Relaxed structures from a DFT study of Fe on Ru's site at the top of the slip by [001] on (110) in RuAl (Pm-3m)

They can include metastable forms and reference structures, such as a clean host or a free molecule. Learned potentials proposed many of the starting structures, and made any amorphous part.

A guest at one site (Al60FeRu59, net moment 2.1 μB), relaxed in r2SCAN with the slip held:
120
Lattice="0 8.4377 0 -8.9495 0 0 -1.4916 0 21.4073" pbc="T T T"
Al -7.408 0 0.944
Al -1.543 0 0.944
Al -4.475 0 1.04
Ru -5.963 2.113 1.034
Ru -2.986 2.112 1.035
Al -7.471 4.219 1.028
Al -4.475 4.219 0.99
Al -1.48 4.219 1.029
Ru -5.963 6.325 1.034
Ru -2.986 6.325 1.035
Ru -8.949 2.041 1.106
Ru -8.949 6.397 1.106
Fe -8.949 0 3.124
Ru -6.066 0 3.123
Ru -2.882 0 3.124
Ru -8.95 4.219 3.129
Ru -5.919 4.219 3.12
Ru -3.031 4.219 3.121
Al -4.475 2.061 3.157
Al -7.407 2.182 3.157
Al -1.543 2.183 3.158
Al -7.407 6.255 3.157
Al -1.543 6.255 3.158
Al -4.475 6.377 3.157
Al -4.475 0 5.212
Ru -8.949 2.048 5.2
Al -7.462 4.219 5.223
Al -1.487 4.219 5.223
Ru -8.949 6.39 5.2
Al -7.407 0 5.302
Al -1.542 0 5.302
Ru -5.962 2.111 5.27
Ru -2.988 2.111 5.27
Al -4.475 4.219 5.251
Ru -5.962 6.327 5.27
Ru -2.988 6.326 5.27
Ru -8.948 0 7.349
Ru -8.949 4.219 7.319
Ru -5.97 4.219 7.344
Ru -2.978 4.219 7.343
Ru -5.951 0 7.363
Ru -2.997 0 7.363
Al -7.465 2.109 7.369
Al -4.476 2.115 7.39
Al -1.486 2.109 7.369
Al -7.465 6.329 7.369
Al -4.476 6.322 7.39
Al -1.486 6.329 7.369
Al -7.459 0 9.312
Al -4.475 0 9.332
Al -1.489 0 9.312
Al -7.463 4.219 9.299
Al -4.474 4.219 9.307
Al -1.486 4.219 9.298
Ru -8.951 2.115 9.606
Ru -5.971 2.112 9.617
Ru -2.979 2.112 9.617
Ru -8.951 6.323 9.606
Ru -5.971 6.326 9.617
Ru -2.979 6.326 9.617
Ru -7.455 4.219 11.743
Ru -4.476 4.219 11.75
Ru -1.492 4.219 11.742
Ru -7.456 0 11.751
Ru -4.475 0 11.764
Ru -1.491 0 11.751
Al -8.95 2.111 12.053
Al -5.967 2.11 12.058
Al -2.984 2.11 12.058
Al -8.95 6.327 12.053
Al -5.967 6.328 12.058
Al -2.984 6.327 12.058
Al -8.949 0 13.97
Al -5.967 0 13.977
Al -2.981 0 13.973
Ru -7.46 2.111 14.025
Ru -4.475 2.11 14.027
Ru -1.491 2.111 14.024
Al -8.948 4.219 13.969
Al -5.966 4.219 13.976
Al -2.984 4.219 13.972
Ru -7.46 6.327 14.025
Ru -4.475 6.328 14.027
Ru -1.491 6.326 14.024
Ru -7.462 0 16.089
Ru -4.471 0 16.089
Ru -1.491 0 16.089
Al -8.951 2.11 16.136
Al -5.966 2.109 16.137
Al -2.982 2.11 16.136
Ru -7.459 4.219 16.095
Ru -4.474 4.219 16.097
Ru -1.491 4.219 16.088
Al -8.951 6.327 16.136
Al -5.966 6.329 16.137
Al -2.982 6.328 16.136
Al -8.954 0 18.198
Al -5.966 0 18.176
Al -2.979 0 18.198
Ru -7.461 2.111 18.243
Ru -4.472 2.111 18.243
Ru -1.492 2.112 18.242
Al -8.959 4.219 18.206
Al -5.966 4.219 18.205
Al -2.973 4.219 18.206
Ru -7.461 6.327 18.243
Ru -4.472 6.327 18.243
Ru -1.492 6.326 18.242
Ru -7.437 0 20.294
Ru -4.496 0 20.295
Ru -1.492 0 20.312
Al -5.966 2.122 20.344
Ru -7.469 4.219 20.314
Ru -4.465 4.219 20.314
Ru -1.491 4.219 20.339
Al -5.966 6.316 20.344
Al -8.96 2.108 20.357
Al -2.972 2.109 20.357
Al -8.96 6.329 20.357
Al -2.972 6.329 20.357

A guest at one site (Al60FeRu59, net moment 5.7 μB), relaxed in r2SCAN with the slip held:
120
Lattice="0 8.4377 0 -8.9495 0 0 -1.4916 0 21.4073" pbc="T T T"
Al -7.46 0 1.02
Al -4.474 0 1.015
Al -1.49 0 1.02
Ru -8.95 2.109 1.043
Ru -5.968 2.109 1.038
Ru -2.981 2.109 1.038
Al -7.46 4.219 1.02
Al -4.474 4.218 1.015
Al -1.49 4.219 1.02
Ru -8.949 6.328 1.04
Ru -5.965 6.328 1.041
Ru -2.983 6.328 1.04
Ru -5.964 -0.001 3.121
Ru -2.985 0 3.121
Al -4.475 2.109 3.147
Ru -8.949 4.22 3.126
Ru -5.964 4.22 3.121
Ru -2.985 4.219 3.121
Ru -8.949 8.436 3.126
Al -7.458 2.109 3.158
Al -1.492 2.109 3.158
Al -7.459 6.328 3.159
Al -4.474 6.328 3.16
Al -1.492 6.328 3.159
Al -7.454 0.002 5.227
Al -1.495 0.002 5.227
Al -7.454 4.217 5.227
Al -4.475 4.225 5.233
Al -1.495 4.217 5.227
Al -4.475 8.431 5.233
Ru -8.949 2.109 5.268
Ru -5.954 2.109 5.257
Ru -2.996 2.109 5.258
Ru -8.95 6.328 5.268
Ru -5.969 6.328 5.266
Ru -2.981 6.328 5.268
Ru -5.97 0.002 7.342
Ru -2.979 0.001 7.341
Al -7.437 2.109 7.346
Al -1.513 2.109 7.346
Ru -5.97 4.217 7.342
Ru -2.979 4.218 7.341
Ru -8.949 0.011 7.352
Al -4.475 2.109 7.403
Ru -8.949 4.208 7.352
Al -7.456 6.328 7.394
Al -4.476 6.328 7.385
Al -1.494 6.328 7.394
Al -4.473 0.027 9.307
Al -4.473 4.192 9.307
Al -7.447 4.262 9.315
Al -1.503 4.262 9.314
Al -7.447 8.394 9.315
Al -1.503 8.394 9.314
Fe -8.948 2.109 9.583
Ru -6.062 2.109 9.607
Ru -2.888 2.109 9.607
Ru -8.951 6.328 9.619
Ru -5.94 6.328 9.629
Ru -3.011 6.328 9.627
Ru -4.475 4.226 11.747
Ru -4.475 8.43 11.747
Ru -7.423 4.228 11.759
Ru -1.526 4.228 11.757
Ru -7.423 8.429 11.759
Ru -1.526 8.429 11.757
Al -8.951 2.109 12.03
Al -5.957 2.109 12.047
Al -2.992 2.109 12.047
Al -8.95 6.328 12.064
Al -5.964 6.328 12.073
Al -2.986 6.328 12.072
Al -8.949 0 13.947
Al -8.949 4.218 13.947
Al -5.964 0 13.979
Al -2.984 0 13.979
Ru -7.46 2.109 14.014
Ru -4.476 2.109 14.023
Ru -1.491 2.109 14.014
Al -5.964 4.218 13.979
Al -2.984 4.218 13.979
Ru -7.461 6.328 14.038
Ru -4.475 6.328 14.039
Ru -1.49 6.328 14.037
Ru -7.463 0.002 16.091
Ru -4.475 0.002 16.096
Ru -1.486 0.002 16.09
Al -8.95 2.109 16.126
Al -5.97 2.109 16.131
Al -2.98 2.109 16.13
Ru -7.463 4.217 16.091
Ru -4.475 4.217 16.096
Ru -1.486 4.217 16.09
Al -8.95 6.328 16.141
Al -5.967 6.328 16.141
Al -2.983 6.328 16.142
Al -8.95 0 18.204
Al -5.968 0.001 18.202
Al -2.98 0 18.201
Ru -7.46 2.109 18.238
Ru -4.475 2.109 18.238
Ru -1.491 2.109 18.237
Al -8.95 4.219 18.204
Al -5.968 4.218 18.202
Al -2.98 4.219 18.201
Ru -7.458 6.328 18.241
Ru -4.475 6.328 18.242
Ru -1.491 6.328 18.24
Ru -7.459 0 20.32
Ru -4.474 0.001 20.319
Ru -1.492 0 20.321
Al -8.951 2.109 20.343
Al -5.967 2.109 20.342
Al -2.98 2.109 20.342
Ru -7.459 4.219 20.32
Ru -4.474 4.218 20.319
Ru -1.492 4.219 20.321
Al -8.95 6.328 20.344
Al -5.966 6.328 20.345
Al -2.982 6.328 20.344

A guest at one site (Al60FeRu59, net moment 7.8 μB), relaxed in r2SCAN with the slip held:
120
Lattice="0 8.4377 0 -8.9495 0 0 -1.4916 0 21.4073" pbc="T T T"
Al -7.469 0 1.008
Al -4.475 0 0.973
Al -1.482 0 1.009
Ru -8.949 2.113 1.046
Ru -5.968 2.111 1.043
Ru -2.981 2.111 1.042
Al -7.469 4.219 1.032
Al -4.475 4.219 1.03
Al -1.481 4.219 1.032
Ru -8.949 6.325 1.046
Ru -5.968 6.327 1.043
Ru -2.981 6.327 1.042
Ru -8.95 0 3.119
Ru -5.938 0 3.076
Ru -3.013 0 3.076
Ru -5.979 4.219 3.126
Ru -2.969 4.219 3.127
Al -7.465 2.108 3.173
Al -4.474 2.128 3.164
Al -1.484 2.108 3.173
Ru -8.95 4.219 3.164
Al -7.465 6.329 3.173
Al -4.474 6.309 3.164
Al -1.484 6.33 3.173
Al -7.365 0 5.119
Al -1.584 0 5.118
Al -4.475 0 5.217
Al -7.474 4.219 5.249
Al -4.475 4.219 5.22
Ru -5.965 2.116 5.273
Ru -2.985 2.115 5.273
Al -1.476 4.219 5.251
Ru -5.965 6.322 5.273
Ru -2.985 6.322 5.273
Ru -8.949 2.007 5.368
Ru -8.949 6.431 5.368
Fe -8.949 0 7.174
Ru -6.032 0 7.327
Ru -2.915 0 7.328
Ru -5.948 4.219 7.349
Ru -3.001 4.219 7.349
Al -4.476 2.094 7.388
Al -7.414 2.164 7.416
Al -1.537 2.165 7.416
Ru -8.949 4.219 7.365
Al -7.414 6.274 7.416
Al -4.476 6.344 7.388
Al -1.537 6.273 7.416
Al -7.458 0 9.311
Al -4.474 0 9.278
Al -1.49 0 9.313
Al -7.449 4.219 9.328
Al -4.475 4.219 9.319
Al -1.499 4.219 9.328
Ru -8.951 2.071 9.583
Ru -5.96 2.101 9.615
Ru -2.99 2.101 9.614
Ru -5.96 6.337 9.615
Ru -2.99 6.337 9.614
Ru -8.951 6.367 9.583
Ru -7.462 0 11.746
Ru -4.473 0 11.731
Ru -1.49 0 11.748
Ru -7.445 4.219 11.77
Ru -4.475 4.219 11.752
Ru -1.501 4.219 11.77
Al -8.95 2.116 12.04
Al -8.95 6.321 12.04
Al -5.964 2.106 12.058
Al -2.987 2.107 12.057
Al -5.964 6.332 12.058
Al -2.987 6.33 12.057
Al -8.948 0 13.97
Al -5.967 0 13.97
Al -2.983 0 13.971
Ru -7.46 2.11 14.019
Ru -4.476 2.108 14.025
Ru -1.49 2.11 14.02
Al -8.948 4.219 13.981
Al -5.963 4.219 13.985
Al -2.986 4.219 13.985
Ru -7.46 6.328 14.019
Ru -4.476 6.33 14.025
Ru -1.49 6.328 14.02
Ru -7.459 0 16.089
Ru -4.476 0 16.089
Ru -1.491 0 16.088
Al -8.948 2.11 16.133
Al -5.968 2.109 16.135
Al -2.982 2.109 16.133
Ru -7.457 4.219 16.098
Ru -4.475 4.219 16.099
Ru -1.491 4.219 16.097
Al -8.948 6.328 16.133
Al -5.968 6.329 16.135
Al -2.982 6.329 16.133
Al -8.95 0 18.194
Al -5.967 0 18.197
Al -2.982 0 18.193
Ru -7.459 2.11 18.242
Ru -4.474 2.11 18.241
Ru -1.491 2.11 18.239
Al -8.948 4.219 18.205
Al -5.967 4.219 18.209
Al -2.984 4.219 18.205
Ru -7.459 6.328 18.242
Ru -4.474 6.328 18.241
Ru -1.491 6.327 18.239
Ru -7.464 0 20.31
Ru -4.47 0 20.309
Ru -1.493 0 20.31
Al -8.952 2.11 20.347
Al -5.966 2.11 20.346
Al -2.98 2.11 20.347
Ru -7.459 4.219 20.328
Ru -4.474 4.219 20.328
Ru -1.492 4.219 20.321
Al -8.952 6.327 20.347
Al -5.966 6.328 20.346
Al -2.98 6.327 20.347

A guest at one site (Al60FeRu59, net moment 2 μB), relaxed in r2SCAN with the slip held:
120
Lattice="0 8.4377 0 -8.9495 0 0 -1.4916 0 21.4073" pbc="T T T"
Al -7.47 0.001 1.036
Al -1.48 0.001 1.036
Ru -8.949 2.109 1.031
Ru -5.946 2.109 1.013
Ru -3.003 2.109 1.012
Al -7.47 4.218 1.036
Al -4.475 4.23 1.018
Al -1.48 4.218 1.036
Ru -5.975 6.328 1.033
Ru -2.975 6.328 1.032
Al -4.475 8.427 1.018
Ru -8.949 6.328 1.056
Al -7.407 2.109 3.082
Al -1.543 2.109 3.08
Ru -5.961 4.221 3.119
Ru -2.987 4.221 3.118
Al -4.474 6.328 3.132
Ru -5.961 8.436 3.119
Ru -2.987 8.436 3.118
Ru -8.95 0.062 3.197
Al -4.475 2.109 3.176
Ru -8.95 4.156 3.197
Al -7.467 6.328 3.16
Al -1.483 6.328 3.16
Al -4.474 0.045 5.226
Al -4.474 4.174 5.226
Al -7.402 4.296 5.226
Al -1.548 4.297 5.226
Al -7.402 8.361 5.226
Al -1.548 8.36 5.226
Fe -8.952 2.109 5.287
Ru -6.065 2.109 5.27
Ru -2.883 2.109 5.269
Ru -8.949 6.328 5.27
Ru -5.921 6.328 5.264
Ru -3.029 6.328 5.265
Ru -8.949 0.082 7.276
Ru -8.949 4.137 7.276
Ru -5.963 4.222 7.345
Ru -2.985 4.223 7.345
Ru -5.963 8.435 7.345
Ru -2.985 8.434 7.345
Al -4.474 2.109 7.364
Al -7.468 6.328 7.369
Al -4.476 6.328 7.406
Al -1.482 6.328 7.369
Al -7.393 2.109 7.478
Al -1.559 2.109 7.478
Al -7.466 0.001 9.296
Al -1.483 0.001 9.296
Al -7.466 4.218 9.296
Al -4.474 4.23 9.314
Al -1.483 4.218 9.296
Al -4.474 8.427 9.314
Ru -8.95 2.109 9.615
Ru -5.939 2.109 9.633
Ru -3.01 2.109 9.632
Ru -8.95 6.328 9.587
Ru -5.981 6.328 9.611
Ru -2.97 6.328 9.612
Ru -7.457 -0.001 11.742
Ru -1.491 0 11.742
Ru -7.457 4.219 11.742
Ru -1.491 4.219 11.742
Ru -4.475 0.003 11.755
Ru -4.475 4.216 11.755
Al -8.95 6.328 12.044
Al -8.95 2.109 12.057
Al -5.969 2.109 12.067
Al -2.982 2.109 12.067
Al -5.964 6.328 12.054
Al -2.986 6.328 12.055
Al -5.967 -0.001 13.978
Al -2.982 -0.001 13.977
Ru -7.461 2.109 14.026
Ru -4.476 2.109 14.03
Ru -1.49 2.109 14.026
Al -8.948 4.22 13.973
Al -5.967 4.22 13.978
Al -2.982 4.22 13.977
Ru -7.459 6.328 14.018
Ru -4.476 6.328 14.024
Ru -1.491 6.328 14.019
Al -8.948 8.436 13.973
Ru -4.475 0 16.096
Al -8.95 2.109 16.133
Al -5.968 2.109 16.135
Al -2.981 2.109 16.133
Ru -7.458 4.22 16.095
Ru -4.475 4.219 16.096
Ru -1.491 4.221 16.093
Al -8.949 6.328 16.131
Al -5.967 6.328 16.135
Al -2.983 6.328 16.132
Ru -7.458 8.437 16.095
Ru -1.491 8.436 16.093
Al -8.952 -0.001 18.204
Al -5.967 0 18.205
Al -2.98 0 18.204
Ru -7.462 2.109 18.235
Ru -4.471 2.109 18.235
Ru -1.491 2.109 18.235
Al -8.952 4.219 18.204
Al -5.967 4.219 18.205
Al -2.98 4.219 18.204
Ru -7.46 6.328 18.242
Ru -4.473 6.328 18.242
Ru -1.492 6.328 18.236
Al -8.954 2.109 20.338
Al -5.966 2.109 20.316
Al -2.978 2.109 20.338
Ru -7.462 4.22 20.323
Ru -4.472 4.22 20.322
Ru -1.492 4.222 20.324
Al -8.958 6.328 20.348
Al -5.967 6.328 20.344
Al -2.974 6.328 20.348
Ru -7.462 8.436 20.323
Ru -4.472 8.436 20.322
Ru -1.492 8.435 20.324

A guest at one site (Al60FeRu59, net moment 7.5 μB), relaxed in r2SCAN with the slip held:
120
Lattice="0 8.4377 0 -8.9495 0 0 -1.4916 0 21.4073" pbc="T T T"
Al -4.475 0.044 1.019
Ru -6.06 2.109 1.039
Ru -2.887 2.109 1.039
Al -4.475 4.175 1.019
Al -7.409 4.289 1.018
Al -1.541 4.291 1.018
Ru -8.949 6.328 1.038
Ru -5.923 6.328 1.04
Ru -3.026 6.328 1.039
Al -7.409 8.367 1.018
Al -1.541 8.366 1.018
Fe -8.952 2.109 1.054
Ru -8.949 0.073 3.057
Al -4.475 2.109 3.14
Ru -8.949 4.145 3.057
Ru -5.963 4.223 3.126
Ru -2.987 4.223 3.127
Al -7.471 6.328 3.149
Al -1.479 6.328 3.149
Ru -5.963 8.434 3.126
Ru -2.987 8.434 3.127
Al -7.403 2.109 3.235
Al -1.547 2.109 3.237
Al -4.475 6.328 3.182
Al -7.467 0.001 5.216
Al -1.482 0.001 5.216
Al -7.467 4.218 5.216
Al -4.475 4.232 5.228
Al -1.482 4.218 5.216
Ru -8.949 6.328 5.248
Al -4.475 8.425 5.228
Ru -8.949 2.109 5.274
Ru -5.944 2.109 5.294
Ru -3.006 2.109 5.296
Ru -5.976 6.328 5.273
Ru -2.974 6.328 5.273
Ru -2.981 0 7.336
Ru -8.949 4.223 7.337
Ru -5.967 4.22 7.337
Ru -2.981 4.219 7.336
Ru -8.949 8.433 7.337
Ru -5.967 8.437 7.337
Al -7.463 2.109 7.389
Al -4.477 2.109 7.417
Al -1.486 2.109 7.389
Al -7.466 6.328 7.382
Al -4.476 6.328 7.387
Al -1.485 6.328 7.381
Al -1.489 -0.001 9.304
Al -7.459 4.22 9.305
Al -4.474 4.221 9.306
Al -1.489 4.219 9.304
Al -7.459 8.437 9.305
Al -4.474 8.436 9.306
Ru -8.95 2.109 9.612
Ru -5.971 2.109 9.617
Ru -2.979 2.109 9.616
Ru -8.951 6.328 9.615
Ru -5.97 6.328 9.615
Ru -2.981 6.328 9.613
Ru -7.457 0 11.749
Ru -4.475 0 11.749
Ru -7.457 4.219 11.749
Ru -4.475 4.218 11.749
Ru -1.491 4.22 11.746
Ru -1.491 8.436 11.746
Al -8.952 2.109 12.053
Al -5.967 2.109 12.056
Al -2.982 2.109 12.054
Al -8.949 6.328 12.056
Al -5.967 6.328 12.058
Al -2.985 6.328 12.055
Al -8.951 0 13.975
Al -5.966 0 13.977
Al -2.981 0 13.975
Ru -7.462 2.109 14.019
Ru -4.473 2.109 14.019
Ru -1.492 2.109 14.021
Al -8.951 4.219 13.975
Al -5.966 4.218 13.977
Al -2.981 4.219 13.975
Ru -7.459 6.328 14.027
Ru -4.475 6.328 14.026
Ru -1.492 6.328 14.022
Al -8.953 2.109 16.13
Al -5.966 2.109 16.109
Al -2.981 2.109 16.129
Ru -7.46 4.22 16.095
Ru -4.472 4.221 16.096
Ru -1.492 4.221 16.095
Al -8.957 6.328 16.139
Al -5.966 6.328 16.136
Al -2.975 6.328 16.139
Ru -7.46 8.436 16.095
Ru -4.472 8.436 16.096
Ru -1.492 8.435 16.095
Al -8.96 0.001 18.216
Al -2.972 0.001 18.217
Ru -7.438 2.109 18.215
Ru -4.495 2.109 18.215
Ru -1.492 2.109 18.228
Al -8.96 4.218 18.216
Al -5.966 4.23 18.203
Al -2.972 4.218 18.217
Ru -7.466 6.328 18.235
Ru -4.467 6.328 18.234
Al -5.966 8.427 18.203
Ru -1.492 6.328 18.252
Al -8.905 2.109 20.271
Al -3.027 2.109 20.27
Ru -7.455 4.221 20.317
Ru -4.478 4.221 20.317
Al -8.96 6.328 20.346
Al -5.966 6.328 20.321
Al -2.972 6.328 20.346
Ru -7.455 8.435 20.317
Ru -4.478 8.436 20.317
Ru -1.492 0.059 20.386
Al -5.966 2.109 20.361
Ru -1.492 4.16 20.386
